Relaxed structures: Fm-3m YSe(100) on Im-3m W(110)

5 cells of YSe(100) on 12 of W(110), with [031] along [1-10]; the film is strained by +4.4% and −1.6% in the plane and −0.1% along its normal. The learned potential PET-MAD placed the film on the substrate, for up to three pairs of terminations. DFT then relaxed up to 6 Å on each side of the interface, with the rest of the substrate held and the rest of the film rigid, and the same atoms of each slab alone.

The interface (25 Se, 72 W and 25 Y atoms), relaxed in r2SCAN+rVV10:
122
Lattice="-7.295 5.1584 0 -5.4713 -7.7376 0 0 0 38.4" pbc="T T F"
W -7.294 -6.445 6.527
W -4.559 -6.445 6.527
W -10.942 -3.866 6.527
W -8.206 -3.866 6.527
W -5.47 -3.866 6.527
W -2.735 -3.866 6.527
W -9.118 -1.287 6.527
W -6.382 -1.287 6.527
W -3.647 -1.287 6.527
W -0.911 -1.287 6.527
W -7.294 1.292 6.527
W -4.559 1.292 6.527
W -5.47 -7.736 8.678
W -9.118 -5.157 8.678
W -6.382 -5.157 8.678
W -3.646 -5.157 8.678
W -10.03 -2.578 8.678
W -7.294 -2.578 8.678
W -4.558 -2.578 8.678
W -1.823 -2.578 8.678
W -8.206 0.001 8.678
W -5.47 0.001 8.678
W -2.734 0.001 8.678
W -6.382 2.58 8.678
W -4.559 -6.448 10.906
W -8.207 -3.869 10.906
W -5.471 -3.869 10.906
W -2.736 -3.869 10.906
W -9.119 -1.29 10.906
W -6.383 -1.29 10.906
W -3.648 -1.29 10.906
W -0.912 -1.29 10.906
W -7.295 1.29 10.906
W -4.559 1.29 10.906
W -1.824 1.29 10.906
W -5.471 3.869 10.906
W -9.115 -5.152 13.141
W -6.379 -5.158 13.145
W -3.643 -5.153 13.143
W -10.028 -2.582 13.142
W -7.292 -2.58 13.146
W -4.555 -2.587 13.141
W -8.206 0.005 13.147
W -5.466 0.005 13.138
W -2.732 -0.003 13.14
W -9.115 2.582 13.139
W -6.382 2.578 13.136
W -12.761 -2.581 13.152
W -7.298 -6.438 15.363
W -10.921 -3.879 15.389
W -8.188 -3.878 15.396
W -5.466 -3.866 15.407
W -2.736 -3.862 15.403
W -11.845 -1.291 15.363
W -9.115 -1.273 15.361
W -6.375 -1.299 15.352
W -3.637 -1.318 15.361
W -7.302 1.302 15.379
W -4.558 1.315 15.359
W -8.188 3.865 15.377
W -5.467 0.011 17.43
W -12.73 -2.556 17.546
W -9.983 -2.576 17.485
W -2.749 -0.025 17.451
W -6.416 -5.185 17.579
W -3.678 -5.175 17.568
W -7.241 -2.553 17.573
W -1.797 -2.543 17.619
W -8.226 -0.028 17.582
W -6.368 2.56 17.623
W -4.542 -2.547 17.703
W -3.641 2.563 17.736
Se -5.042 -6.059 19.954
Se -8.269 -1.419 20.063
Se -7.65 2.666 20.072
Y -10.796 -3.341 20.206
Y -1.919 -0.097 20.215
Y -5.87 0.43 20.212
Y -6.65 -3.758 20.304
Y -9.958 0.944 20.25
Se -4.35 -1.971 20.376
Se -3.536 2.241 20.401
Y -5.019 -6.043 22.986
Y -8.329 -1.427 23.005
Y -7.578 2.724 22.999
Se -10.688 -3.195 23.121
Y -4.235 -1.908 23.128
Se -1.913 -0.106 23.128
Se -5.952 0.375 23.128
Se -9.934 0.896 23.139
Y -3.601 2.191 23.142
Se -6.667 -3.727 23.169
Se -5.023 -6.048 25.996
Y -6.665 -3.727 25.996
Y -10.677 -3.211 25.996
Se -4.294 -1.921 25.996
Se -8.306 -1.406 25.996
Y -1.923 -0.116 25.996
Y -5.935 0.4 25.996
Y -9.947 0.916 25.996
Se -3.564 2.205 25.996
Se -7.576 2.721 25.996
Se -6.667 -3.732 28.786
Se -10.68 -3.216 28.786
Se -1.926 -0.121 28.786
Se -5.938 0.395 28.786
Se -9.95 0.911 28.786
Y -5.026 -6.054 28.916
Y -4.296 -1.927 28.916
Y -8.308 -1.411 28.916
Y -3.567 2.2 28.916
Y -7.579 2.716 28.916
Y -6.669 -3.731 31.499
Y -10.681 -3.215 31.499
Y -1.927 -0.12 31.499
Y -5.939 0.396 31.499
Y -9.951 0.912 31.499
Se -5.026 -6.052 31.877
Se -4.296 -1.926 31.877
Se -8.309 -1.41 31.877
Se -3.567 2.201 31.877
Se -7.579 2.717 31.877

The strained slab of Fm-3m YSe(100) alone (25 Se and 25 Y atoms), relaxed in r2SCAN+rVV10:
50
Lattice="-7.295 5.1584 0 -5.4713 -7.7376 0 0 0 25.6" pbc="T T F"
Se -4.968 -6.053 6.847
Se -4.239 -1.927 6.847
Se -8.251 -1.411 6.847
Se -3.509 2.2 6.847
Se -7.521 2.716 6.847
Y -6.61 -3.732 7.28
Y -10.622 -3.216 7.28
Y -1.868 -0.121 7.28
Y -5.88 0.395 7.28
Y -9.892 0.91 7.28
Y -4.968 -6.053 9.813
Y -4.238 -1.926 9.813
Y -8.25 -1.411 9.813
Y -3.509 2.2 9.813
Y -7.521 2.716 9.813
Se -6.609 -3.732 10.014
Se -10.621 -3.216 10.014
Se -1.867 -0.121 10.014
Se -5.879 0.395 10.014
Se -9.891 0.911 10.014
Se -4.965 -6.049 12.804
Y -6.606 -3.728 12.804
Y -10.618 -3.212 12.804
Se -4.235 -1.923 12.804
Se -8.248 -1.407 12.804
Y -1.864 -0.117 12.804
Y -5.877 0.399 12.804
Y -9.889 0.915 12.804
Se -3.506 2.204 12.804
Se -7.518 2.72 12.804
Se -6.609 -3.733 15.594
Se -10.621 -3.217 15.594
Se -1.867 -0.122 15.594
Se -5.88 0.394 15.594
Se -9.892 0.91 15.594
Y -4.967 -6.055 15.724
Y -4.238 -1.928 15.724
Y -8.25 -1.412 15.724
Y -3.508 2.198 15.724
Y -7.521 2.714 15.724
Y -6.611 -3.732 18.307
Y -10.623 -3.216 18.307
Y -1.869 -0.121 18.307
Y -5.881 0.395 18.307
Y -9.893 0.911 18.307
Se -4.968 -6.054 18.685
Se -4.238 -1.927 18.685
Se -8.25 -1.411 18.685
Se -3.508 2.2 18.685
Se -7.521 2.716 18.685
